Relaxed structures from a DFT study of these cases:
- an O vacancy with added F near the interface of amorphous Al2O3 on β-Ga2O3(-201)
- an O vacancy near the interface of amorphous Al2O3 on β-Ga2O3(-201)

They can include metastable forms and reference structures, such as a clean host or a free molecule. Learned potentials proposed many of the starting structures, and made any amorphous part.

A periodic cell (Al48FGa60O161, charge +1), relaxed in r2SCAN:
270
Lattice="10.5862 0 0 0.3246 10.5813 0 0 0 25.3893" pbc="T T T"
Al 0.453 9.933 0.039
Ga 5.961 8.678 0.144
Ga 3.675 6.646 0.237
Ga 7.823 0.144 0.432
Ga 9.871 2.249 0.357
Ga 1.683 4.224 0.462
O 3.376 4.844 0.816
O 5.444 6.935 0.788
O 7.607 9.067 1.028
O 0.975 2.658 1.086
O 0.394 5.507 1.072
O 4.757 9.947 1.102
O 9.586 0.468 1.178
O 3.876 1.903 1.241
O 6.195 4.015 1.162
O 8.379 6.129 1.167
O 6.648 1.433 1.258
O 2.6 7.691 1.279
O 10.484 8.491 1.307
O 1.844 10.425 1.309
O 8.797 3.39 1.393
Ga 6.453 5.878 2.029
Ga 4.338 3.755 2.091
Ga 2.075 1.593 2.234
Ga 1.035 7.184 2.249
Ga 8.688 8.02 2.192
Ga 3.206 9.269 2.174
Ga 5.062 0.787 2.425
Ga 7.265 2.896 2.486
Ga 9.374 4.946 2.485
Ga 10.84 10.107 2.634
O 4.934 5.304 3.128
O 2.757 3.207 3.152
O 7.117 7.357 3.155
O 3.315 0.375 3.297
O 5.501 2.518 3.331
O 9.894 6.715 3.256
O 7.66 4.634 3.356
O 2.074 6.025 3.419
O 4.288 8.181 3.413
O 1.493 8.829 3.403
O 0.627 1.071 3.482
O 9.256 9.444 3.45
O 6.456 10.247 3.501
O 8.327 1.758 3.586
O 10.521 3.921 3.555
Ga 3.782 6.491 3.959
Ga 5.985 8.53 4.02
Ga 10.009 2.259 4.143
Ga 1.657 4.354 4.064
Ga 7.792 0.097 4.154
Ga 9.756 6.884 5.131
Ga 3.203 0.513 5.155
Ga 5.378 2.646 5.192
Ga 7.559 4.77 5.207
Ga 1.389 8.954 5.246
O 4.903 0.955 5.715
O 7.076 3.079 5.738
O 9.268 5.206 5.712
O 0.856 7.278 5.73
O 3.075 9.426 5.753
O 2.067 1.714 5.94
O 4.218 3.845 5.917
O 1.493 4.487 5.923
O 6.407 5.969 5.93
O 3.666 6.608 5.864
O 8.608 8.063 5.933
O 5.864 8.713 5.9
O 7.691 0.259 5.992
O 9.875 2.389 5.985
O 10.797 10.171 5.96
Ga 2.68 3.25 6.95
Ga 4.849 5.385 6.925
Ga 1.902 6.234 6.947
Ga 7.058 7.492 6.948
Ga 4.105 8.351 6.95
Ga 0.511 1.134 6.963
Ga 8.113 2.026 7
Ga 10.294 4.144 6.977
Ga 9.241 9.592 6.971
Ga 6.263 10.481 6.976
O 9.33 0.779 7.99
O 6.556 1.443 8.002
O 0.935 2.889 7.967
O 8.732 3.574 7.987
O 3.104 5.021 7.973
O 0.355 5.664 7.984
O 5.289 7.126 7.974
O 2.533 7.775 7.963
O 7.47 9.227 7.989
O 4.724 9.891 7.986
O 1.547 0.068 8.206
O 3.72 2.191 8.189
O 5.88 4.321 8.175
O 8.092 6.429 8.193
O 10.279 8.536 8.197
Ga 3.242 0.509 8.749
Ga 5.403 2.648 8.759
Ga 7.569 4.764 8.758
Ga 9.787 6.856 8.77
Ga 1.386 8.966 8.761
Ga 9.221 0.915 9.84
Ga 0.838 3.013 9.821
Ga 2.977 5.157 9.834
Ga 5.205 7.25 9.841
Ga 7.38 9.337 9.85
O 0.332 1.344 10.411
O 2.522 3.468 10.407
O 4.662 5.597 10.431
O 9.053 9.826 10.427
O 6.889 7.671 10.455
O 3.132 0.646 10.618
O 8.088 2.118 10.63
O 5.304 2.755 10.623
O 10.278 4.213 10.55
O 7.422 4.862 10.603
O 9.713 7.044 10.617
O 4.029 8.439 10.611
O 1.277 9.096 10.627
O 6.222 10.557 10.611
O 1.84 6.316 10.695
Ga 1.367 0.289 11.629
Ga 6.521 1.534 11.59
Ga 3.547 2.403 11.645
Ga 8.723 3.708 11.611
Ga 5.734 4.526 11.63
Ga 2.467 7.872 11.632
Ga 10.102 8.726 11.634
Ga 4.66 9.986 11.593
Ga 0.227 5.736 11.677
Ga 7.945 6.59 11.748
O 9.136 5.352 12.557
O 4.74 1.166 12.691
O 1.99 1.831 12.668
O 6.935 3.274 12.677
O 4.187 3.937 12.661
O 6.337 6.043 12.712
O 8.556 8.177 12.683
O 2.886 9.626 12.653
O 10.729 10.271 12.655
O 0.698 7.541 12.782
O 5.68 8.935 12.848
O 7.525 0.479 12.858
O 9.71 2.605 12.877
O 1.317 4.72 12.932
O 3.478 6.888 12.958
Ga 9.241 0.909 13.32
Ga 0.814 3.04 13.421
Ga 3.031 5.162 13.362
Ga 5.194 7.272 13.436
Ga 7.38 9.367 13.358
Al 6.842 3.356 14.413
Al 2.79 9.756 14.403
Al 4.668 1.202 14.471
Al 0.553 7.674 14.546
O 4.444 10.162 14.943
O 6.286 1.769 14.987
F 8.473 3.714 15.065
O 1.31 0.263 15.175
O 9.104 0.988 15.198
O 5.778 4.521 15.211
O 3.151 5.137 15.214
O 2.159 8.271 15.159
O 7.263 9.506 15.236
O 3.559 2.33 15.343
O 0.718 2.923 15.279
O 0.427 6.055 15.343
O 5.433 7.376 15.304
O 9.994 8.745 15.447
O 8.16 6.678 15.509
Al 6.522 6.065 15.891
Al 1.897 1.746 15.998
Al 7.282 0.689 16.113
Al 4.198 3.879 16.056
Al 9.639 2.589 16.225
Al 9.526 5.778 16.221
Al 5.556 9.074 16.151
Al 10.538 10.355 16.182
Al 1.824 5.431 16.366
Al 8.377 8.435 16.379
Al 2.372 8.425 16.945
O 5.655 0.155 17.052
O 7.962 2.23 17.089
O 10.034 4.25 17.123
O 0.084 1.387 17.176
O 8.71 10.184 17.231
O 3.981 9.093 17.26
O 2.658 4.213 17.39
O 7.032 5.208 17.377
O 6.779 8.12 17.38
O 1.713 6.856 17.452
O 1.062 9.504 17.469
O 2.61 1.081 17.556
O 5.108 3.547 17.66
O 9.416 6.894 17.698
Al 4.107 0.182 17.921
Al 6.966 3.364 18.129
Al 1.085 0.468 18.323
Al 8.117 5.9 18.55
Al 3.807 4.129 18.719
Al 7.787 0.536 18.83
Al 0.47 7.362 18.817
Al 10.129 4.08 18.945
Al 6.585 8.319 19.147
O 6.595 1.893 19.175
O 8.379 4.228 19.159
O 10.758 5.672 19.579
O 4.352 0.446 19.674
O 4.176 5.569 19.656
O 2.074 7.879 19.722
O 4.882 8.358 19.717
O 7.533 9.653 19.725
O 0.466 2.855 19.797
O 7.449 6.87 19.795
O 9.154 0.682 19.875
O 10.273 8.543 19.915
O 1.169 0.149 19.979
O 3.461 2.94 19.969
Al 3.606 7.171 20.149
Al 5.191 2.058 20.3
Al 1.921 3.067 20.812
Al 4.385 9.728 20.825
Al 10.521 1.256 20.92
Al 1.204 9.095 20.909
Al 9.038 9.602 20.893
O 5.788 3.707 20.966
Al 0.32 5.789 21.35
Al 5.018 5.285 21.366
Al 7.974 6.514 21.479
O 1.659 4.637 21.687
O 9.226 5.24 21.847
O 4.083 6.846 21.817
O 2.898 9.422 21.799
O 1.551 1.822 21.947
O 10.581 10.222 21.921
O 5.364 1.46 21.985
O 0.87 7.311 22.025
O 8.636 8.052 21.966
O 6.391 6.22 22.112
O 5.545 9.302 22.078
O 9.49 2.206 22.223
O 8.131 10.578 22.306
Al 6.149 0.059 22.757
Al 5.592 3.117 22.783
O 4.275 4.387 22.773
Al 8.875 3.72 22.908
Al 5.467 7.638 22.855
Al 9.238 0.652 23.236
Al 2.639 4.739 23.198
O 7.179 3.691 23.49
Al 3.088 9.402 23.592
Al 1.726 1.709 23.682
Al 8.616 8.279 23.728
Al 0.964 7.355 23.764
O 6.904 7.952 24.006
O 3.045 0.527 24.105
O 2.049 3.389 24.164
O 2.185 6.122 24.219
O 4.255 8.152 24.198
O 9.849 7.024 24.259
O 1.505 8.944 24.269
O 0.225 1.018 24.351
O 5.266 2.405 24.419
O 9.75 4.138 24.401
O 9.4 9.728 24.406
O 6.189 10.486 24.505
O 8.255 1.665 24.671
Al 4.481 0.959 25.158
Al 6.813 2.872 25.165
Al 9.571 5.633 25.312

A periodic cell (Al48FGa60O161, charge +1), relaxed in HSE06:
270
Lattice="10.5862 0 0 0.3246 10.5813 0 0 0 25.3893" pbc="T T T"
Al 0.466 9.933 0.031
Ga 5.972 8.684 0.118
Ga 3.677 6.659 0.222
Ga 7.836 0.147 0.427
Ga 9.877 2.255 0.353
Ga 1.687 4.238 0.432
O 3.374 4.857 0.813
O 5.448 6.946 0.776
O 7.607 9.079 1.027
O 0.989 2.672 1.072
O 0.4 5.517 1.067
O 4.763 9.956 1.103
O 9.595 0.47 1.175
O 3.885 1.911 1.235
O 6.206 4.016 1.153
O 8.393 6.135 1.165
O 6.651 1.435 1.257
O 2.612 7.692 1.291
O 10.489 8.495 1.317
O 1.847 10.429 1.319
O 8.817 3.387 1.415
Ga 6.453 5.89 2.013
Ga 4.338 3.765 2.078
Ga 2.074 1.606 2.228
Ga 1.038 7.192 2.246
Ga 8.69 8.03 2.184
Ga 3.215 9.28 2.16
Ga 5.066 0.798 2.412
Ga 7.268 2.904 2.472
Ga 9.377 4.95 2.476
Ga 10.842 10.114 2.628
O 4.933 5.318 3.114
O 7.114 7.369 3.146
O 2.758 3.218 3.154
O 3.314 0.393 3.297
O 5.503 2.53 3.331
O 9.892 6.72 3.261
O 7.663 4.642 3.356
O 2.07 6.036 3.433
O 4.284 8.194 3.421
O 1.482 8.837 3.412
O 9.252 9.459 3.449
O 0.62 1.085 3.481
O 6.451 10.264 3.51
O 8.319 1.775 3.603
O 10.517 3.935 3.573
Ga 3.781 6.502 3.948
Ga 5.984 8.543 4.006
Ga 10.004 2.271 4.146
Ga 1.655 4.362 4.063
Ga 7.789 0.111 4.152
Ga 9.756 6.885 5.13
Ga 3.194 0.525 5.151
Ga 5.379 2.652 5.187
Ga 7.56 4.772 5.202
Ga 1.381 8.958 5.248
O 4.891 0.968 5.719
O 9.261 5.215 5.73
O 0.846 7.287 5.747
O 7.07 3.091 5.755
O 3.063 9.442 5.755
O 1.495 4.489 5.933
O 3.667 6.609 5.862
O 5.864 8.714 5.895
O 7.688 0.265 5.996
O 2.066 1.712 5.978
O 9.873 2.393 5.999
O 4.229 3.839 5.952
O 6.415 5.961 5.957
O 8.616 8.057 5.958
O 10.799 10.167 5.997
Ga 4.849 5.39 6.933
Ga 7.052 7.499 6.948
Ga 4.096 8.36 6.934
Ga 0.504 1.14 6.984
Ga 8.105 2.034 7.009
Ga 2.678 3.256 6.967
Ga 10.289 4.149 6.981
Ga 1.898 6.239 6.951
Ga 9.232 9.596 6.981
Ga 6.252 10.492 6.968
O 9.312 0.789 8.01
O 6.542 1.456 8.005
O 0.914 2.91 7.998
O 8.727 3.582 8.011
O 3.099 5.033 7.985
O 0.344 5.668 8.004
O 5.271 7.138 7.97
O 2.522 7.79 7.958
O 7.455 9.243 7.988
O 4.711 9.902 7.98
O 1.532 0.08 8.241
O 3.711 2.203 8.222
O 5.881 4.335 8.219
O 8.077 6.442 8.223
O 10.265 8.541 8.233
Ga 3.235 0.515 8.761
Ga 5.396 2.656 8.777
Ga 7.57 4.774 8.779
Ga 9.775 6.862 8.778
Ga 1.379 8.97 8.772
Ga 0.794 3.046 9.848
Ga 2.972 5.162 9.844
Ga 5.158 7.273 9.825
Ga 7.345 9.379 9.841
Ga 9.199 0.91 9.858
O 0.292 1.379 10.438
O 2.483 3.488 10.42
O 4.657 5.611 10.427
O 6.844 7.707 10.415
O 9.026 9.821 10.431
O 3.116 0.649 10.633
O 5.29 2.781 10.649
O 4.003 8.447 10.631
O 1.251 9.098 10.643
O 6.188 10.576 10.623
O 8.049 2.106 10.661
O 10.223 4.231 10.653
O 7.472 4.898 10.657
O 1.83 6.342 10.681
O 9.668 7 10.654
Ga 1.349 0.289 11.632
Ga 6.473 1.529 11.634
Ga 8.664 3.659 11.631
Ga 4.638 9.992 11.621
Ga 3.522 2.422 11.663
Ga 5.683 4.55 11.663
Ga 0.262 5.772 11.666
Ga 7.876 6.655 11.662
Ga 2.453 7.883 11.664
Ga 10.082 8.75 11.668
O 10.691 10.316 12.633
O 4.721 1.188 12.716
O 1.966 1.829 12.652
O 6.894 3.322 12.715
O 4.13 3.97 12.673
O 9.107 5.457 12.741
O 6.323 6.076 12.691
O 8.52 8.179 12.669
O 2.867 9.62 12.675
O 0.676 7.557 12.801
O 5.678 8.931 12.842
O 7.506 0.477 12.87
O 9.65 2.654 12.939
O 1.273 4.696 12.882
O 3.456 6.855 12.961
Ga 9.209 0.927 13.362
Ga 0.804 3.015 13.409
Ga 5.161 7.282 13.45
Ga 7.365 9.368 13.415
Ga 2.955 5.159 13.453
Al 2.796 9.721 14.439
Al 4.652 1.209 14.512
Al 6.673 3.435 14.456
Al 9.107 5.714 14.493
Al 0.58 7.665 14.612
F 8.326 4.118 14.912
O 4.44 10.164 14.941
O 6.267 1.805 14.993
O 10.725 6.002 15.117
O 1.307 0.228 15.175
O 9.128 0.987 15.214
O 5.601 4.606 15.228
O 2.175 8.233 15.175
O 0.725 2.862 15.253
O 2.827 5.033 15.264
O 7.976 6.762 15.31
O 5.317 7.418 15.301
O 7.275 9.528 15.261
O 3.532 2.321 15.366
O 9.989 8.766 15.418
Al 1.912 1.688 16.01
Al 6.409 6.157 15.962
Al 7.312 0.72 16.111
Al 4.029 3.924 16.128
Al 5.561 9.086 16.154
Al 10.544 10.334 16.176
Al 9.782 2.595 16.364
Al 8.448 8.337 16.446
Al 1.357 5.159 16.462
O 8.012 2.423 16.905
O 5.637 0.154 17.034
Al 2.361 8.293 16.982
O 0.125 1.308 17.196
O 10.481 4.141 17.193
O 1.498 6.775 17.34
O 6.734 8.079 17.336
O 3.96 9.052 17.259
O 8.689 10.261 17.262
O 2.661 4.188 17.446
O 6.973 5.268 17.36
O 1.052 9.427 17.468
O 2.62 1.019 17.555
O 5.108 3.551 17.665
O 9.306 7.22 17.705
Al 4.113 0.135 17.923
Al 6.999 3.435 18.052
Al 1.123 0.373 18.319
Al 8.228 5.957 18.369
Al 3.826 4.119 18.746
Al 0.336 7.432 18.698
Al 7.785 0.472 18.878
Al 10.216 4.109 18.945
O 8.467 4.262 18.972
O 6.664 1.905 19.092
Al 6.612 8.244 19.127
O 10.691 5.752 19.554
O 2.104 7.892 19.615
O 4.399 0.435 19.662
O 4.178 5.566 19.67
O 7.476 6.789 19.725
O 4.913 8.335 19.714
O 7.539 9.59 19.734
O 9.139 0.661 19.921
O 0.462 2.867 19.861
O 10.307 8.579 19.933
O 1.177 0.153 19.983
O 3.49 2.925 19.995
Al 3.603 7.173 20.141
Al 5.252 2.062 20.257
Al 1.942 3.058 20.823
Al 4.422 9.711 20.803
Al 10.53 1.258 20.926
O 5.823 3.708 20.944
Al 1.234 9.081 20.874
Al 9.071 9.578 20.904
Al 5.037 5.287 21.341
Al 0.326 5.817 21.31
Al 7.989 6.479 21.405
O 1.668 4.656 21.659
O 9.245 5.22 21.832
O 4.096 6.847 21.812
O 2.925 9.406 21.768
O 5.441 1.461 21.949
O 8.657 8.008 21.932
O 10.608 10.22 21.936
O 1.566 1.819 21.958
O 0.913 7.319 22.001
O 6.409 6.228 22.078
O 5.551 9.308 22.083
O 9.494 2.192 22.244
O 8.154 10.517 22.337
O 4.289 4.379 22.742
Al 6.168 0.054 22.754
Al 5.614 3.115 22.751
Al 5.487 7.636 22.832
Al 8.892 3.719 22.907
Al 9.265 0.635 23.232
Al 2.654 4.753 23.163
O 7.191 3.684 23.483
Al 3.108 9.402 23.563
Al 1.734 1.716 23.683
Al 0.983 7.364 23.738
Al 8.629 8.288 23.68
O 6.92 7.961 23.988
O 3.054 0.527 24.097
O 2.056 3.407 24.142
O 2.201 6.126 24.206
O 9.87 7.033 24.238
O 4.271 8.153 24.187
O 1.531 8.944 24.264
O 0.238 1.021 24.363
O 5.272 2.401 24.394
O 9.744 4.144 24.413
O 9.421 9.718 24.412
O 6.191 10.488 24.501
O 8.261 1.664 24.681
Al 4.488 0.963 25.146
Al 6.814 2.867 25.144
Al 9.584 5.654 25.3

A periodic cell (Al48FGa60O162, charge -1), relaxed in r2SCAN:
271
Lattice="10.5862 0 0 0.3246 10.5813 0 0 0 25.3893" pbc="T T T"
Al 0.441 9.939 0.029
Ga 5.962 8.634 0.08
Ga 3.649 6.64 0.226
Ga 9.848 2.261 0.325
Ga 7.81 0.115 0.412
Ga 1.678 4.193 0.531
O 5.425 6.919 0.79
O 3.356 4.845 0.883
O 7.584 9.043 1.024
O 0.368 5.487 1.093
O 4.743 9.925 1.099
O 9.573 0.45 1.175
O 0.933 2.647 1.153
O 6.196 3.988 1.152
O 8.372 6.119 1.169
O 6.628 1.397 1.275
O 3.861 1.884 1.254
O 2.601 7.676 1.317
O 10.473 8.472 1.319
O 1.832 10.416 1.331
O 8.818 3.358 1.454
Ga 6.449 5.864 2.019
Ga 4.337 3.734 2.102
Ga 2.062 1.572 2.247
Ga 8.677 8.004 2.177
Ga 3.206 9.259 2.171
Ga 1.026 7.175 2.262
Ga 5.062 0.766 2.414
Ga 7.262 2.874 2.47
Ga 9.38 4.925 2.483
Ga 10.826 10.095 2.63
O 4.942 5.287 3.145
O 2.755 3.184 3.185
O 7.113 7.341 3.161
O 3.311 0.362 3.31
O 5.497 2.509 3.338
O 9.886 6.7 3.269
O 7.656 4.624 3.36
O 2.064 6.012 3.444
O 4.281 8.171 3.432
O 1.473 8.818 3.42
O 0.615 1.047 3.513
O 9.242 9.428 3.456
O 6.444 10.236 3.518
O 8.311 1.749 3.612
O 10.515 3.921 3.6
Ga 3.781 6.476 3.958
Ga 5.983 8.514 4.02
Ga 9.998 2.249 4.149
Ga 1.657 4.338 4.087
Ga 7.784 0.083 4.16
Ga 9.755 6.88 5.137
Ga 3.196 0.517 5.163
Ga 5.38 2.645 5.196
Ga 7.559 4.768 5.205
Ga 1.381 8.952 5.257
O 4.898 0.956 5.723
O 9.262 5.207 5.737
O 0.851 7.275 5.75
O 7.076 3.082 5.756
O 3.069 9.428 5.759
O 4.227 3.841 5.944
O 1.498 4.484 5.949
O 6.413 5.964 5.948
O 3.669 6.6 5.87
O 5.866 8.706 5.904
O 7.69 0.256 6.001
O 2.068 1.716 5.97
O 9.874 2.387 6.001
O 8.612 8.058 5.953
O 10.796 10.166 5.99
Ga 4.859 5.382 6.948
Ga 4.107 8.35 6.944
Ga 0.509 1.136 6.992
Ga 8.114 2.028 7.014
Ga 2.687 3.252 6.986
Ga 10.296 4.143 6.989
Ga 1.908 6.232 6.962
Ga 7.059 7.49 6.966
Ga 9.238 9.59 6.995
Ga 6.263 10.483 6.978
O 9.326 0.781 8.007
O 6.556 1.446 8.007
O 0.928 2.902 7.999
O 8.74 3.572 8.015
O 3.118 5.025 7.992
O 0.358 5.659 8.008
O 5.288 7.128 7.979
O 2.537 7.779 7.961
O 7.469 9.234 7.994
O 4.724 9.891 7.983
O 1.556 0.064 8.216
O 3.737 2.189 8.208
O 5.905 4.321 8.207
O 8.098 6.425 8.212
O 10.285 8.524 8.218
Ga 3.251 0.507 8.769
Ga 5.417 2.648 8.794
Ga 7.588 4.764 8.804
Ga 9.791 6.85 8.796
Ga 1.395 8.962 8.778
Ga 5.188 7.273 9.848
Ga 9.216 0.927 9.865
Ga 0.808 3.058 9.861
Ga 3 5.168 9.864
Ga 7.365 9.385 9.86
O 0.331 1.367 10.401
O 2.514 3.48 10.397
O 4.695 5.601 10.425
O 6.884 7.701 10.409
O 9.062 9.821 10.406
O 5.877 0.018 10.599
O 3.137 0.654 10.626
O 8.059 2.136 10.62
O 10.237 4.261 10.62
O 4.022 8.463 10.612
O 1.275 9.105 10.633
O 5.314 2.79 10.652
O 7.493 4.91 10.665
O 1.845 6.361 10.654
O 9.69 7.008 10.656
Ga 1.375 0.3 11.636
Ga 6.503 1.552 11.647
Ga 4.661 10.009 11.63
Ga 3.552 2.433 11.668
Ga 8.692 3.678 11.657
Ga 5.723 4.551 11.709
Ga 0.283 5.783 11.688
Ga 7.915 6.654 11.702
Ga 2.474 7.893 11.667
Ga 10.108 8.755 11.665
O 2.004 1.834 12.637
O 8.547 8.201 12.648
O 10.727 10.306 12.622
O 4.753 1.194 12.71
O 6.961 3.318 12.722
O 4.147 3.982 12.652
O 6.345 6.098 12.681
O 2.894 9.63 12.672
O 7.551 0.467 12.816
O 9.752 2.599 12.817
O 1.332 4.697 12.847
O 9.147 5.441 12.756
O 0.71 7.556 12.784
O 5.713 8.935 12.813
O 3.487 6.864 12.936
Ga 9.244 0.926 13.348
Ga 0.849 3.026 13.412
Ga 7.393 9.378 13.415
Ga 2.997 5.171 13.473
Ga 5.183 7.299 13.453
Al 2.814 9.761 14.45
Al 4.691 1.239 14.525
Al 6.924 3.413 14.53
Al 9.171 5.532 14.586
Al 0.594 7.66 14.61
O 4.478 10.173 14.923
O 6.327 1.786 14.97
O 8.595 3.906 15.033
O 1.323 0.293 15.139
O 5.705 4.58 15.14
O 0.221 5.991 15.109
O 9.124 1.008 15.177
O 0.775 2.965 15.241
O 2.191 8.262 15.169
O 7.296 9.533 15.245
O 2.92 5.087 15.274
O 8.046 6.738 15.259
O 5.366 7.411 15.288
O 3.555 2.339 15.355
O 10.017 8.788 15.384
Al 6.471 6.101 15.874
Al 1.897 1.752 16.039
Al 7.33 0.721 16.11
Al 4.102 3.933 16.13
Al 9.668 2.779 16.22
Al 5.587 9.084 16.156
Al 10.539 10.389 16.163
Al 8.489 8.319 16.412
Al 1.399 5.146 16.465
O 5.659 0.165 17.036
O 7.995 2.323 16.999
Al 2.365 8.318 16.988
O 0.142 1.405 17.134
O 10.485 4.212 17.215
O 3.984 9.051 17.249
O 8.752 10.243 17.224
O 7.051 5.274 17.292
O 1.523 6.78 17.349
O 6.779 8.117 17.313
O 2.677 4.141 17.417
O 1.056 9.475 17.441
O 2.631 0.997 17.541
O 5.16 3.644 17.597
O 9.341 7.223 17.692
Al 4.132 0.141 17.944
Al 6.979 3.456 18.028
Al 1.104 0.429 18.294
Al 8.228 5.978 18.352
Al 0.35 7.421 18.703
Al 7.848 0.508 18.814
Al 3.814 4.189 18.793
Al 10.18 4.151 18.947
O 8.433 4.285 18.996
O 6.724 1.906 19.119
Al 6.617 8.271 19.092
F 3.914 2.478 19.35
O 4.561 5.744 19.346
O 10.649 5.787 19.633
O 2.128 7.927 19.57
O 4.503 0.299 19.688
O 7.478 6.826 19.692
O 4.94 8.341 19.706
O 7.573 9.617 19.691
O 9.171 0.664 19.904
O 0.367 2.921 19.918
Al 3.654 7.129 19.949
O 10.321 8.59 19.927
O 1.187 0.183 19.968
Al 5.36 1.927 20.246
O 2.965 4.354 20.399
Al 4.4 9.637 20.815
Al 10.552 1.286 20.902
Al 1.247 9.093 20.867
Al 9.065 9.575 20.859
Al 1.666 3.417 20.999
O 5.615 3.62 20.96
Al 4.717 5.177 21.218
Al 10.699 5.96 21.407
Al 7.81 6.461 21.383
O 3.921 6.812 21.694
O 2.897 9.441 21.79
O 1.59 1.944 21.948
O 9.059 5.25 21.863
O 8.613 7.963 21.896
O 10.614 10.253 21.935
O 5.434 1.406 21.982
O 6.226 6.154 22.002
O 0.86 7.437 22.025
O 1.157 4.724 22.134
O 5.516 9.238 22.11
O 9.461 2.196 22.25
O 8.139 10.472 22.329
Al 5.504 3.118 22.754
Al 5.374 7.536 22.773
Al 6.474 10.569 22.751
Al 8.829 3.725 22.892
O 4.197 4.412 22.855
Al 9.251 0.622 23.201
Al 2.547 4.766 23.265
O 7.121 3.657 23.469
Al 8.599 8.255 23.643
Al 3.086 9.395 23.566
Al 1.73 1.726 23.672
Al 0.973 7.382 23.759
O 6.89 7.885 23.959
O 3.029 0.513 24.107
O 9.857 7.008 24.235
O 4.232 8.105 24.172
O 2.057 3.373 24.262
O 2.183 6.167 24.3
O 1.521 8.956 24.301
O 0.222 1.028 24.363
O 5.216 2.373 24.411
O 9.662 4.098 24.443
O 9.4 9.693 24.4
O 6.18 10.448 24.509
O 8.22 1.645 24.686
Al 6.77 2.85 25.112
Al 4.46 0.929 25.154
Al 9.561 5.631 25.298
